Relaxed structures from a DFT study of Ti on Si's site at the C core of the Frank partial of vacancy type in SiC (P63mc)

They can include metastable forms and reference structures, such as a clean host or a free molecule. Learned potentials proposed many of the starting structures, and made any amorphous part.

The defect in the dipole's cell (C360Si359Ti, charge +1, net moment 1 μB), relaxed in r2SCAN:
720
Lattice="15.9459 -19.0004 0.0069 16.0182 19.0004 0.1043 0 0 12.3107" pbc="T T T"
C 15.935 -9.072 0.032
C 14.197 -6.488 0.049
C 21.252 -8.99 0.053
Si 19.472 -8.43 0.05
C 19.481 -6.543 0.072
Si 15.983 -5.93 0.068
Si 21.236 -5.862 0.075
C 16.031 -4.059 0.103
C 21.253 -3.997 0.094
C 10.713 -3.715 0.065
Si 17.796 -3.437 0.109
Si 12.553 -3.343 0.1
C 17.872 -1.564 0.148
C 8.982 2.874 0.115
Si 10.737 3.756 0.147
Si 21.248 3.989 0.146
Si 16.033 4.057 0.149
C 10.689 5.61 0.113
Si 7.117 5.766 0.066
C 21.275 5.849 0.107
C 16.009 5.929 0.121
Si 12.46 6.38 0.116
Si 17.771 6.57 0.115
C 7.126 7.666 0.063
C 12.469 8.256 0.095
C 17.767 8.462 0.091
Si 10.662 8.689 0.086
Si 15.992 9.078 0.091
C 10.664 10.567 0.065
C 12.691 -1.514 0.18
Si 10.986 -0.878 0.226
Si 16.133 -0.935 0.158
Si 21.358 -0.913 0.15
C 16.122 0.929 0.188
Si 14.389 1.551 0.2
Si 19.539 1.551 0.22
C 14.291 3.409 0.157
C 19.491 3.421 0.154
C 11.032 0.913 0.275
C 21.275 0.916 0.303
Si 9.221 1.039 0.348
Ti 6.429 0.296 1.122
C 25.258 0.461 1.347
C 8 -3.341 1.407
Si 4.452 -2.311 1.437
C 4.441 -0.39 1.401
Si 0.783 0.325 1.437
C 16.782 -16.751 1.477
C 18.617 -14.193 1.527
C 13.232 -14.037 1.504
Si 15.03 -13.487 1.517
C 15.042 -11.569 1.545
C 9.73 -11.101 1.519
Si 13.285 -10.823 1.538
C 7.945 -8.392 1.502
Si 11.515 -8.152 1.54
C 6.165 -5.683 1.481
Si 7.971 -5.247 1.464
C 2.625 -2.914 1.452
Si 24.228 -1.102 1.54
C 30.89 -0.305 1.543
Si 27.185 0.532 1.482
C 6.358 2.434 1.517
Si 2.66 2.885 1.483
Si 20.4 -13.499 1.556
C 20.4 -11.576 1.577
Si 18.605 -10.989 1.565
C 18.597 -9.091 1.583
C 13.266 -8.931 1.555
C 23.925 -8.741 1.602
Si 16.829 -8.454 1.578
Si 22.118 -8.3 1.597
C 16.844 -6.565 1.603
C 22.118 -6.433 1.611
C 11.521 -6.268 1.557
Si 18.61 -5.934 1.614
Si 13.341 -5.835 1.591
Si 23.866 -5.707 1.601
C 18.646 -4.062 1.641
C 13.398 -3.984 1.636
C 23.844 -3.888 1.598
Si 15.184 -3.419 1.647
Si 20.397 -3.403 1.642
Si 9.813 -3.027 1.603
Si 25.498 -2.974 1.593
C 29.11 -2.932 1.569
C 27.365 2.521 1.565
Si 29.186 3.027 1.579
Si 8.03 3.359 1.634
Si 23.877 3.799 1.578
C 8.039 5.249 1.618
C 23.932 5.645 1.589
Si 25.753 6.001 1.603
Si 9.78 6.114 1.645
Si 20.414 6.506 1.643
C 9.799 7.991 1.627
Si 7.983 8.384 1.606
C 15.123 8.423 1.634
C 20.416 8.388 1.622
Si 23.993 8.717 1.61
Si 13.33 8.945 1.63
Si 18.655 9.075 1.625
C 13.32 10.843 1.608
C 18.641 10.974 1.607
Si 11.511 11.303 1.602
Si 22.201 11.406 1.604
Si 16.857 11.631 1.605
C 11.496 13.217 1.59
C 16.839 13.552 1.586
Si 13.217 14.09 1.583
Si 18.635 14.167 1.581
Si 14.97 16.755 1.559
C 15.273 -1.554 1.694
C 20.49 -1.543 1.683
Si 13.549 -0.917 1.718
Si 18.732 -0.936 1.692
C 13.558 0.925 1.746
C 18.694 0.928 1.748
Si 16.958 1.562 1.726
C 11.675 3.321 1.698
C 16.894 3.438 1.692
C 22.092 3.359 1.689
Si 13.411 3.992 1.691
Si 18.641 4.055 1.688
C 13.37 5.842 1.66
C 18.639 5.93 1.657
Si 15.126 6.538 1.656
C 9.916 -1.182 1.778
Si 11.821 1.509 1.794
Si 22.167 1.514 1.88
C 8.7 -0.098 2.029
C 7.289 -0.641 2.63
Si 24.479 1.275 2.833
Si 7.176 -2.563 2.914
Si 3.542 0.303 2.935
C 14.04 -16.691 3.01
Si 15.87 -16.096 3.021
Si 12.381 -13.298 3.047
Si 8.848 -7.86 3.042
C 8.834 -5.96 3.021
Si 5.308 -4.964 3.014
C 5.341 -3.02 2.98
C 1.701 -0.323 2.972
C 28.059 -0.269 3.044
C 3.585 2.244 3.012
Si 5.395 2.957 3.042
C 15.912 -14.171 3.052
Si 17.71 -13.55 3.069
C 17.717 -11.632 3.097
C 12.383 -11.385 3.072
Si 15.941 -10.967 3.09
Si 21.261 -10.874 3.126
Si 10.637 -10.573 3.062
C 15.935 -9.072 3.11
C 21.252 -8.989 3.132
C 10.601 -8.681 3.072
Si 14.179 -8.367 3.101
Si 19.472 -8.429 3.128
Si 24.799 -8.035 3.142
C 14.197 -6.488 3.127
C 19.481 -6.543 3.149
C 24.8 -6.166 3.14
Si 15.983 -5.93 3.145
Si 10.661 -5.579 3.094
Si 26.522 -5.265 3.136
C 10.705 -3.707 3.142
Si 22.992 -3.314 3.137
C 26.493 -3.336 3.13
Si 28.158 -2.332 3.103
C 23.155 -1.418 3.111
Si 29.957 0.356 3.079
C 24.697 3.093 3.096
Si 26.543 3.324 3.114
C 5.372 4.907 3.097
C 26.601 5.246 3.138
Si 7.114 5.766 3.146
Si 23.074 6.326 3.14
C 7.126 7.667 3.144
C 23.076 8.201 3.147
C 10.664 10.568 3.144
C 21.302 10.841 3.145
C 15.974 10.98 3.148
Si 14.175 11.554 3.143
Si 19.536 11.58 3.144
C 14.147 13.494 3.125
C 19.525 13.499 3.124
Si 15.927 14.186 3.121
C 15.901 16.116 3.101
Si 17.722 16.748 3.091
Si 21.236 -5.862 3.153
C 16.031 -4.058 3.18
C 21.253 -3.997 3.172
Si 17.796 -3.437 3.186
Si 12.547 -3.34 3.177
C 17.871 -1.564 3.225
Si 16.133 -0.935 3.234
Si 21.359 -0.913 3.228
C 8.984 2.88 3.19
C 14.292 3.41 3.233
C 19.491 3.421 3.232
Si 10.734 3.758 3.225
Si 21.248 3.989 3.224
Si 16.033 4.057 3.226
C 10.689 5.612 3.191
C 21.275 5.849 3.184
C 16.009 5.93 3.199
Si 12.46 6.381 3.194
Si 17.771 6.57 3.192
C 12.469 8.256 3.173
C 17.768 8.462 3.169
Si 10.662 8.689 3.164
Si 21.32 8.95 3.157
Si 15.992 9.078 3.169
C 12.673 -1.51 3.254
Si 10.962 -0.876 3.302
C 16.121 0.93 3.264
Si 14.388 1.551 3.274
Si 19.54 1.551 3.297
C 11.02 0.912 3.352
C 21.275 0.916 3.38
Si 9.208 1.044 3.445
Si 6.299 0.246 4.295
C 4.472 -0.361 4.443
C 25.258 0.461 4.425
Si 7.969 -5.247 4.544
C 7.996 -3.345 4.49
C 2.624 -2.905 4.528
Si 4.449 -2.316 4.505
Si 0.777 0.325 4.515
C 16.779 -16.751 4.556
C 18.615 -14.194 4.606
C 13.232 -14.038 4.582
Si 15.029 -13.487 4.595
Si 20.397 -13.497 4.636
C 15.041 -11.569 4.623
C 9.73 -11.101 4.597
Si 18.604 -10.988 4.644
Si 13.285 -10.823 4.616
C 13.266 -8.931 4.633
C 7.944 -8.393 4.58
Si 11.515 -8.151 4.616
C 11.521 -6.267 4.632
C 6.163 -5.686 4.559
C 29.109 -2.933 4.647
Si 24.228 -1.102 4.618
C 30.887 -0.306 4.624
Si 27.185 0.532 4.56
C 6.34 2.299 4.561
C 27.365 2.521 4.643
Si 2.658 2.883 4.555
Si 14.969 16.755 4.637
C 20.398 -11.574 4.659
C 18.597 -9.091 4.661
C 23.925 -8.742 4.68
Si 16.829 -8.454 4.656
Si 22.118 -8.3 4.675
C 16.845 -6.566 4.68
C 22.118 -6.433 4.689
Si 18.611 -5.935 4.691
Si 13.341 -5.835 4.667
Si 23.866 -5.707 4.679
C 18.647 -4.062 4.718
C 13.397 -3.983 4.71
C 23.844 -3.888 4.676
Si 15.184 -3.419 4.723
Si 20.397 -3.403 4.719
Si 9.809 -3.025 4.687
Si 25.498 -2.974 4.671
Si 29.186 3.026 4.657
Si 8.03 3.321 4.704
Si 23.877 3.799 4.656
C 8.027 5.226 4.696
C 23.932 5.645 4.667
C 13.371 5.842 4.737
C 18.64 5.93 4.735
Si 25.753 6.001 4.681
Si 9.777 6.106 4.721
Si 15.127 6.538 4.734
Si 20.414 6.506 4.721
C 9.797 7.986 4.705
Si 7.982 8.383 4.685
C 15.123 8.423 4.712
C 20.416 8.388 4.7
Si 23.993 8.717 4.687
Si 13.33 8.945 4.708
Si 18.654 9.074 4.704
C 13.32 10.843 4.686
C 18.64 10.973 4.686
Si 11.511 11.302 4.681
Si 22.2 11.405 4.682
Si 16.857 11.632 4.683
C 11.496 13.216 4.668
C 16.84 13.554 4.663
Si 13.217 14.089 4.66
Si 18.636 14.169 4.658
C 15.271 -1.553 4.768
C 20.49 -1.543 4.76
Si 13.545 -0.916 4.79
Si 18.733 -0.936 4.768
C 13.56 0.926 4.82
C 18.694 0.928 4.825
Si 16.959 1.563 4.802
C 11.676 3.321 4.773
C 16.894 3.438 4.768
C 22.091 3.359 4.767
Si 13.412 3.993 4.767
Si 18.642 4.055 4.766
C 9.92 -1.183 4.881
Si 11.824 1.508 4.864
Si 22.167 1.514 4.958
C 8.745 -0.095 5.128
C 7.275 -0.565 5.652
Si 24.478 1.275 5.911
Si 7.172 -2.527 5.974
C 1.714 -0.325 6.045
Si 3.552 0.308 6.011
C 14.039 -16.691 6.088
Si 15.87 -16.096 6.099
C 15.912 -14.171 6.131
Si 17.709 -13.552 6.146
Si 12.381 -13.298 6.125
C 12.383 -11.385 6.15
Si 10.637 -10.573 6.139
C 10.601 -8.681 6.149
Si 8.848 -7.861 6.119
C 8.836 -5.961 6.097
Si 5.31 -4.958 6.089
C 5.342 -3.009 6.052
C 28.058 -0.269 6.123
C 3.583 2.24 6.088
Si 5.393 2.921 6.109
C 17.716 -11.634 6.175
Si 15.941 -10.968 6.168
Si 21.262 -10.876 6.203
C 15.936 -9.073 6.187
C 21.253 -8.991 6.21
Si 14.179 -8.367 6.178
Si 19.473 -8.43 6.206
Si 24.799 -8.036 6.22
C 14.198 -6.489 6.203
C 19.481 -6.543 6.227
C 24.801 -6.166 6.217
Si 15.984 -5.93 6.222
Si 21.236 -5.862 6.231
Si 10.663 -5.581 6.171
Si 26.522 -5.265 6.214
C 21.253 -3.997 6.25
C 10.71 -3.711 6.219
Si 22.991 -3.314 6.215
C 26.493 -3.336 6.208
Si 28.158 -2.332 6.181
C 23.155 -1.418 6.189
Si 29.957 0.356 6.158
C 24.697 3.093 6.173
Si 26.543 3.324 6.192
C 5.38 4.879 6.162
C 26.601 5.246 6.216
Si 7.114 5.756 6.222
Si 23.073 6.326 6.218
C 7.126 7.66 6.221
C 23.075 8.2 6.224
C 17.768 8.462 6.247
Si 10.661 8.687 6.241
Si 21.32 8.951 6.235
Si 15.992 9.079 6.246
C 10.664 10.566 6.221
C 21.302 10.841 6.224
C 15.974 10.981 6.226
Si 14.175 11.554 6.221
Si 19.537 11.582 6.221
C 14.148 13.495 6.203
C 19.527 13.503 6.201
Si 15.928 14.187 6.199
C 15.903 16.117 6.179
Si 17.724 16.749 6.169
C 16.032 -4.059 6.256
Si 17.796 -3.437 6.263
Si 12.551 -3.341 6.253
C 17.873 -1.564 6.301
C 12.686 -1.513 6.333
Si 16.135 -0.935 6.308
Si 21.358 -0.913 6.305
C 16.124 0.93 6.34
Si 14.391 1.552 6.349
C 8.989 2.877 6.269
C 14.293 3.41 6.31
C 19.491 3.421 6.309
Si 10.739 3.759 6.301
Si 21.248 3.988 6.301
Si 16.034 4.058 6.304
C 10.689 5.61 6.268
C 21.275 5.849 6.262
C 16.01 5.93 6.277
Si 12.461 6.381 6.271
Si 17.771 6.57 6.27
C 12.469 8.256 6.251
Si 10.981 -0.873 6.384
C 11.044 0.915 6.432
Si 19.539 1.551 6.374
C 21.274 0.916 6.458
Si 9.24 1.053 6.526
Si 6.331 0.247 7.364
C 4.492 -0.357 7.518
C 25.258 0.461 7.503
C 16.782 -16.752 7.633
C 6.166 -5.681 7.635
Si 7.972 -5.241 7.615
C 8 -3.332 7.556
C 2.629 -2.902 7.606
Si 4.455 -2.312 7.581
Si 0.787 0.325 7.592
Si 27.184 0.532 7.638
C 6.348 2.291 7.639
Si 2.659 2.882 7.634
C 18.616 -14.198 7.682
C 13.232 -14.038 7.659
Si 15.029 -13.487 7.673
Si 20.402 -13.512 7.708
C 15.041 -11.569 7.701
C 20.401 -11.584 7.733
C 9.73 -11.101 7.675
Si 18.606 -10.992 7.72
Si 13.285 -10.824 7.693
C 18.598 -9.094 7.738
C 13.267 -8.931 7.71
Si 16.83 -8.456 7.733
C 7.944 -8.393 7.657
Si 11.516 -8.153 7.693
C 11.524 -6.27 7.708
Si 13.343 -5.837 7.743
Si 25.497 -2.974 7.749
C 29.111 -2.932 7.725
Si 24.227 -1.102 7.695
C 30.893 -0.305 7.7
C 27.365 2.521 7.721
Si 29.186 3.027 7.735
Si 23.877 3.799 7.733
C 23.932 5.645 7.745
C 11.497 13.216 7.746
C 16.842 13.556 7.741
Si 13.218 14.09 7.738
Si 18.638 14.171 7.736
Si 14.972 16.755 7.715
C 23.925 -8.743 7.757
Si 22.119 -8.3 7.753
C 16.845 -6.566 7.758
C 22.118 -6.433 7.766
Si 18.611 -5.935 7.769
Si 23.866 -5.707 7.757
C 18.646 -4.062 7.796
C 13.402 -3.986 7.786
C 23.844 -3.888 7.754
Si 15.187 -3.42 7.8
Si 20.397 -3.403 7.797
Si 9.817 -3.031 7.761
C 15.282 -1.555 7.844
C 20.49 -1.543 7.838
Si 18.732 -0.937 7.846
Si 8.033 3.319 7.782
C 16.894 3.438 7.847
C 22.091 3.358 7.845
Si 13.415 3.994 7.845
Si 18.641 4.055 7.844
C 8.027 5.222 7.773
C 13.372 5.843 7.815
C 18.64 5.93 7.813
Si 25.753 6.001 7.758
Si 9.778 6.105 7.799
Si 15.128 6.538 7.812
Si 20.414 6.506 7.799
C 9.797 7.985 7.782
Si 7.982 8.381 7.761
C 15.123 8.423 7.79
C 20.416 8.388 7.778
Si 23.993 8.717 7.764
Si 13.33 8.945 7.786
Si 18.655 9.075 7.782
C 13.32 10.843 7.764
C 18.641 10.974 7.764
Si 11.511 11.302 7.758
Si 22.202 11.407 7.759
Si 16.858 11.633 7.761
Si 13.561 -0.917 7.865
C 13.572 0.925 7.897
C 18.694 0.927 7.903
Si 11.842 1.513 7.94
Si 16.958 1.562 7.88
C 11.68 3.324 7.85
C 9.936 -1.19 7.955
Si 22.166 1.514 8.036
C 8.76 -0.131 8.205
C 7.32 -0.586 8.703
Si 24.478 1.275 8.989
C 5.35 -3.006 9.129
Si 7.184 -2.538 9.053
C 1.724 -0.324 9.123
Si 3.565 0.311 9.091
C 14.041 -16.691 9.166
Si 15.872 -16.096 9.177
C 15.912 -14.171 9.208
Si 17.709 -13.553 9.224
Si 12.381 -13.298 9.203
C 12.384 -11.385 9.228
Si 15.941 -10.968 9.245
Si 10.637 -10.573 9.217
C 10.602 -8.682 9.226
Si 8.849 -7.861 9.194
C 8.839 -5.963 9.17
Si 10.667 -5.586 9.246
Si 5.314 -4.957 9.167
C 28.06 -0.269 9.199
Si 29.959 0.357 9.235
C 3.587 2.24 9.167
Si 5.396 2.917 9.189
C 5.382 4.875 9.241
Si 17.729 16.75 9.248
C 17.716 -11.634 9.252
Si 21.263 -10.877 9.278
C 15.936 -9.073 9.265
C 21.253 -8.991 9.286
Si 14.179 -8.368 9.256
Si 19.473 -8.431 9.283
Si 24.799 -8.036 9.297
C 14.197 -6.489 9.281
C 19.481 -6.543 9.305
C 24.801 -6.166 9.295
Si 15.984 -5.93 9.3
Si 21.236 -5.862 9.308
Si 26.522 -5.265 9.291
C 16.031 -4.059 9.335
C 21.253 -3.997 9.327
C 10.719 -3.719 9.291
Si 17.796 -3.437 9.341
Si 12.559 -3.345 9.328
Si 22.991 -3.314 9.292
C 26.494 -3.335 9.285
Si 28.159 -2.332 9.259
C 23.154 -1.418 9.266
C 8.991 2.871 9.346
C 24.697 3.093 9.251
Si 26.543 3.324 9.27
C 26.601 5.246 9.293
C 10.689 5.61 9.345
Si 7.115 5.755 9.299
C 21.275 5.849 9.34
Si 23.073 6.326 9.296
Si 12.461 6.38 9.349
Si 17.771 6.571 9.348
C 7.126 7.659 9.298
C 23.076 8.201 9.302
C 12.468 8.256 9.329
C 17.768 8.463 9.325
Si 10.661 8.687 9.319
Si 21.32 8.951 9.313
Si 15.992 9.079 9.324
C 10.664 10.566 9.299
C 21.304 10.843 9.301
C 15.975 10.982 9.304
Si 14.175 11.554 9.299
Si 19.538 11.583 9.299
C 14.149 13.496 9.28
C 19.53 13.505 9.279
Si 15.93 14.188 9.277
C 15.906 16.119 9.257
C 17.873 -1.564 9.38
C 12.706 -1.517 9.403
Si 11.011 -0.876 9.45
Si 16.135 -0.936 9.388
Si 21.358 -0.913 9.383
C 16.124 0.929 9.421
Si 14.392 1.551 9.43
C 14.292 3.409 9.389
C 19.491 3.421 9.387
Si 10.741 3.758 9.378
Si 21.248 3.988 9.379
Si 16.034 4.057 9.382
C 16.01 5.93 9.354
C 11.057 0.914 9.498
C 21.274 0.916 9.535
Si 19.538 1.551 9.452
Si 9.257 1.049 9.597
Si 6.342 0.252 10.447
C 8.018 -3.349 10.627
C 4.508 -0.355 10.605
C 25.258 0.461 10.58
C 16.785 -16.751 10.711
C 13.232 -14.037 10.737
C 7.946 -8.392 10.734
C 6.169 -5.68 10.713
Si 7.978 -5.25 10.691
C 2.635 -2.899 10.685
Si 4.464 -2.313 10.662
Si 0.788 0.326 10.669
Si 27.185 0.532 10.715
C 6.354 2.293 10.73
Si 2.663 2.883 10.716
C 18.617 -14.196 10.759
Si 15.03 -13.487 10.75
Si 20.399 -13.502 10.782
C 15.042 -11.569 10.778
C 20.399 -11.578 10.807
C 9.73 -11.101 10.752
Si 18.605 -10.99 10.797
Si 13.286 -10.824 10.771
C 18.597 -9.092 10.815
C 13.267 -8.931 10.788
C 23.925 -8.742 10.834
Si 16.829 -8.455 10.811
Si 22.118 -8.3 10.83
Si 11.516 -8.153 10.772
C 16.844 -6.566 10.836
C 22.118 -6.433 10.844
C 11.523 -6.269 10.788
Si 18.61 -5.935 10.847
Si 13.342 -5.836 10.823
Si 23.866 -5.707 10.834
C 23.844 -3.888 10.832
Si 9.834 -3.037 10.829
Si 25.497 -2.974 10.826
C 29.111 -2.932 10.802
Si 24.227 -1.102 10.773
C 30.894 -0.305 10.777
C 27.365 2.521 10.799
Si 29.186 3.027 10.813
Si 23.877 3.799 10.811
C 23.932 5.645 10.823
Si 25.753 6.001 10.836
Si 7.982 8.383 10.838
Si 23.993 8.718 10.842
C 13.32 10.843 10.841
C 18.642 10.975 10.841
Si 11.512 11.303 10.835
Si 22.202 11.407 10.837
Si 16.859 11.633 10.839
C 11.497 13.217 10.823
C 16.844 13.557 10.819
Si 13.218 14.09 10.816
Si 18.641 14.172 10.814
Si 14.972 16.756 10.792
C 18.646 -4.062 10.874
C 13.4 -3.984 10.867
Si 15.186 -3.42 10.879
Si 20.397 -3.403 10.875
C 15.278 -1.555 10.926
C 20.49 -1.543 10.916
Si 13.555 -0.919 10.949
Si 18.732 -0.937 10.925
Si 8.037 3.324 10.862
C 11.678 3.321 10.93
C 16.894 3.438 10.925
C 22.091 3.359 10.922
Si 13.413 3.993 10.923
Si 18.641 4.055 10.922
C 8.028 5.225 10.85
C 13.371 5.842 10.893
C 18.64 5.93 10.89
Si 9.779 6.106 10.877
Si 15.127 6.538 10.889
Si 20.414 6.506 10.876
C 9.797 7.986 10.86
C 15.123 8.423 10.867
C 20.416 8.388 10.855
Si 13.33 8.945 10.863
Si 18.655 9.075 10.859
C 9.99 -1.2 11.003
C 13.565 0.924 10.98
C 18.694 0.927 10.982
Si 11.832 1.51 11.023
Si 16.958 1.562 10.96
Si 22.167 1.514 11.113
C 8.819 -0.149 11.211
C 7.433 -0.636 11.674
Si 7.203 -2.553 12.119
Si 24.478 1.275 12.066
C 14.041 -16.691 12.242
Si 5.316 -4.955 12.245
C 5.357 -3 12.209
C 1.718 -0.324 12.199
Si 3.567 0.307 12.187
C 3.592 2.244 12.249
Si 15.872 -16.095 12.254
C 15.913 -14.171 12.285
Si 17.71 -13.551 12.301
Si 12.381 -13.298 12.28
C 17.717 -11.633 12.329
C 12.384 -11.385 12.305
Si 15.941 -10.968 12.323
Si 10.637 -10.573 12.295
C 10.602 -8.681 12.304
Si 14.179 -8.367 12.334
Si 8.849 -7.861 12.274
C 8.837 -5.961 12.252
Si 10.664 -5.583 12.328
Si 28.158 -2.332 12.336
C 23.155 -1.418 12.344
C 28.059 -0.269 12.276
Si 29.959 0.357 12.311
Si 5.399 2.951 12.285
C 24.697 3.093 12.329
Si 26.543 3.324 12.347
C 5.377 4.901 12.312
C 15.905 16.118 12.334
Si 17.729 16.748 12.328
Si 21.262 -10.875 12.355
Si 24.799 -8.035 12.374
C 24.801 -6.166 12.372
Si 26.522 -5.265 12.369
Si 22.991 -3.314 12.37
C 26.494 -3.335 12.362
C 26.601 5.247 12.371
Si 23.074 6.327 12.373
C 23.076 8.201 12.38
Si 21.32 8.951 12.39
C 21.304 10.842 12.378
C 15.974 10.981 12.38
Si 14.175 11.554 12.376
Si 19.539 11.583 12.376
C 14.148 13.495 12.357
C 19.531 13.506 12.356
Si 15.929 14.188 12.354
